Relaxed structures from a DFT study of Ti(OiPr)4 adsorbed on TiN(111), with a full layer of O in the places of the next N, and H on one O in three

They can include metastable forms and reference structures, such as a clean host or a free molecule. Learned potentials proposed many of the starting structures, and made any amorphous part.

A slab (C12H35N63O46Ti85), relaxed in vdW-DF2 with the first 84 atoms held:
241
Lattice="14.0279 0 0 -7.014 12.1485 0 0 0 34.8432" pbc="T T F"
O 4.676 0 5.124
O 1.669 0.579 5.124
O 12.692 1.157 5.124
O 9.686 1.736 5.124
O 6.68 2.314 5.124
O 3.674 2.892 5.124
O 0.668 3.471 5.124
O -2.338 4.049 5.124
O 8.684 4.628 5.124
O 5.678 5.206 5.124
O 2.672 5.785 5.124
O -0.334 6.364 5.124
O -3.34 6.942 5.124
O 7.682 7.52 5.124
O 4.676 8.099 5.124
O 1.67 8.677 5.124
O -1.336 9.256 5.124
O -4.342 9.835 5.124
O 6.68 10.413 5.124
O 3.674 10.992 5.124
O 0.668 11.57 5.124
Ti 9.352 0 6.098
Ti 6.346 0.579 6.098
Ti 3.34 1.157 6.098
Ti 0.334 1.736 6.098
Ti 11.356 2.314 6.098
Ti 8.35 2.892 6.098
Ti 5.344 3.471 6.098
Ti 2.338 4.049 6.098
Ti -0.668 4.628 6.098
Ti 10.354 5.206 6.098
Ti 7.348 5.785 6.098
Ti 4.342 6.364 6.098
Ti 1.336 6.942 6.098
Ti -1.67 7.52 6.098
Ti -4.676 8.099 6.098
Ti 6.346 8.677 6.098
Ti 3.34 9.256 6.098
Ti 0.334 9.835 6.098
Ti -2.672 10.413 6.098
Ti -5.678 10.992 6.098
Ti 5.344 11.57 6.098
N 0 0 7.348
N 11.022 0.579 7.348
N 8.016 1.157 7.348
N 5.01 1.736 7.348
N 2.005 2.314 7.348
N -1.002 2.892 7.348
N 10.02 3.471 7.348
N 7.014 4.049 7.348
N 4.008 4.628 7.348
N 1.002 5.206 7.348
N -2.004 5.785 7.348
N 9.018 6.364 7.348
N 6.013 6.942 7.348
N 3.006 7.52 7.348
N 0 8.099 7.348
N -3.006 8.677 7.348
N 8.016 9.256 7.348
N 5.01 9.835 7.348
N 2.005 10.413 7.348
N -1.002 10.992 7.348
N -4.008 11.57 7.348
Ti 4.676 0 8.597
Ti 1.669 0.579 8.597
Ti 12.692 1.157 8.597
Ti 9.686 1.736 8.597
Ti 6.68 2.314 8.597
Ti 3.674 2.892 8.597
Ti 0.668 3.471 8.597
Ti -2.338 4.049 8.597
Ti 8.684 4.628 8.597
Ti 5.678 5.206 8.597
Ti 2.672 5.785 8.597
Ti -0.334 6.364 8.597
Ti -3.34 6.942 8.597
Ti 7.682 7.52 8.597
Ti 4.676 8.099 8.597
Ti 1.67 8.677 8.597
Ti -1.336 9.256 8.597
Ti -4.342 9.835 8.597
Ti 6.68 10.413 8.597
Ti 3.674 10.992 8.597
Ti 0.668 11.57 8.597
N 0.331 1.736 9.848
N 2.346 4.049 9.848
N -0.667 4.623 9.847
N 4.346 6.357 9.848
N 1.335 6.945 9.848
N -1.663 7.523 9.849
N 9.35 0.002 9.852
N 6.354 0.579 9.852
N 3.341 1.152 9.851
N 11.362 2.315 9.851
N 8.352 2.887 9.852
N 5.342 3.472 9.85
N 10.353 5.209 9.852
N 7.354 5.784 9.851
N 9.354 8.094 9.851
N 6.344 8.68 9.851
N 3.347 9.255 9.852
N 0.337 9.83 9.85
N -2.671 10.414 9.851
N -5.671 10.992 9.851
N 5.345 11.567 9.851
Ti 11.025 0.581 11.1
Ti 8.022 1.155 11.131
Ti 5.019 1.727 11.092
Ti 2.005 2.313 11.091
Ti -0.996 2.895 11.132
Ti 10.02 3.468 11.093
Ti 7.015 4.044 11.099
Ti 4.009 4.626 11.132
Ti 1.008 5.204 11.079
Ti -1.996 5.786 11.093
Ti 9.02 6.359 11.127
Ti 6.019 6.94 11.097
Ti 3.011 7.513 11.094
Ti 0.008 8.095 11.133
Ti -3.002 8.675 11.097
Ti 8.02 9.254 11.095
Ti 5.013 9.837 11.125
Ti 2.012 10.415 11.094
Ti -0.993 10.988 11.1
Ti -3.999 11.568 11.124
Ti -7.008 12.145 11.097
N 1.679 0.571 12.363
N 12.698 1.167 12.366
N 9.685 1.733 12.372
N 6.688 2.306 12.37
N 3.683 2.896 12.357
N 0.666 3.467 12.352
N -2.331 4.041 12.358
N 8.691 4.636 12.368
N 5.671 5.2 12.365
N 2.68 5.776 12.355
N -0.327 6.37 12.355
N -3.345 6.937 12.364
N 7.694 7.511 12.365
N 4.682 8.104 12.363
N 1.664 8.675 12.361
N -1.324 9.246 12.367
N -4.338 9.843 12.364
N 6.673 10.407 12.364
N 3.685 10.981 12.367
N 0.674 11.572 12.373
N -2.345 12.144 12.366
Ti 6.257 0.552 13.581
Ti 3.348 1.255 13.576
Ti 0.396 1.678 13.588
Ti 11.284 2.284 13.601
Ti 8.376 2.981 13.58
Ti 5.412 3.418 13.593
Ti 2.259 4.029 13.559
Ti -0.64 4.703 13.554
Ti 10.444 5.15 13.58
Ti 7.261 5.751 13.584
Ti 4.366 6.44 13.587
Ti 1.395 6.877 13.558
Ti -1.751 7.496 13.594
Ti -4.659 8.187 13.579
Ti 6.419 8.616 13.577
Ti 3.252 9.211 13.577
Ti 0.346 9.915 13.603
Ti -2.6 10.352 13.578
Ti -5.763 10.959 13.581
Ti 5.364 11.66 13.581
Ti 2.409 12.083 13.579
O 11.028 0.576 14.613
O 5.008 1.734 14.608
O 2.003 2.313 14.595
O 10.031 3.474 14.61
O 7.02 4.044 14.612
O -1.989 5.786 14.599
O 6.016 6.941 14.607
O 3.015 7.51 14.593
O -3.003 8.673 14.604
O 8.021 9.253 14.608
O 2.015 10.401 14.613
O -0.998 10.991 14.611
O -7.005 12.147 14.606
O 8.021 1.154 14.725
O -0.975 2.906 14.672
O 3.999 4.63 14.68
O 1.014 5.192 14.724
O 9.025 6.358 14.722
O -0.008 8.075 14.684
O 5.013 9.829 14.723
O -4.004 11.571 14.721
H -0.793 3.183 15.618
H 3.733 4.618 15.64
H 0.126 7.809 15.634
H 8.021 1.152 15.696
H 9.027 6.358 15.692
H 5.022 9.828 15.693
H -4.003 11.566 15.692
H 1.753 8.932 16.63
H 3.775 1.909 16.81
H 12.196 1.575 16.886
H 10.919 3.848 16.93
H 5.498 3.839 16.992
O -0.38 3.975 17.029
O 0.942 7.076 16.975
O 2.811 4.481 17.088
H 3.641 7.412 17.112
Ti 1.072 5.205 17.245
C 1.671 8.249 17.48
H -0.325 1.429 17.807
C 12.694 1.85 17.818
H 2.298 1.952 17.795
C 3.365 2.19 17.782
C 11.366 4.041 17.907
C 3.094 7.885 17.929
C -1.282 3.374 18.018
C 3.586 3.687 18.047
C 5.064 4.099 17.961
H -2.573 5.122 18.04
H 5.172 5.176 18.112
H 3.625 8.798 18.219
H -0.166 9.149 18.207
H 12.14 1.393 18.644
H 3.865 1.601 18.558
C 0.839 8.928 18.575
H 5.635 3.583 18.738
H 10.697 3.648 18.68
H 3.084 7.211 18.788
H 1.311 9.869 18.871
H -0.857 3.576 19.004
H 3.201 3.938 19.04
O 1.022 5.198 19.063
H 0.756 8.291 19.457
H -1.343 5.364 20.346
C 0.82 5.117 20.487
H -0.461 6.871 20.626
H 0.752 4.05 20.739
H 2.953 5.227 20.923
C -0.499 5.808 20.873
H 2.119 6.788 21
C 2.028 5.723 21.221
H -0.67 5.708 21.948
H 1.905 5.602 22.301
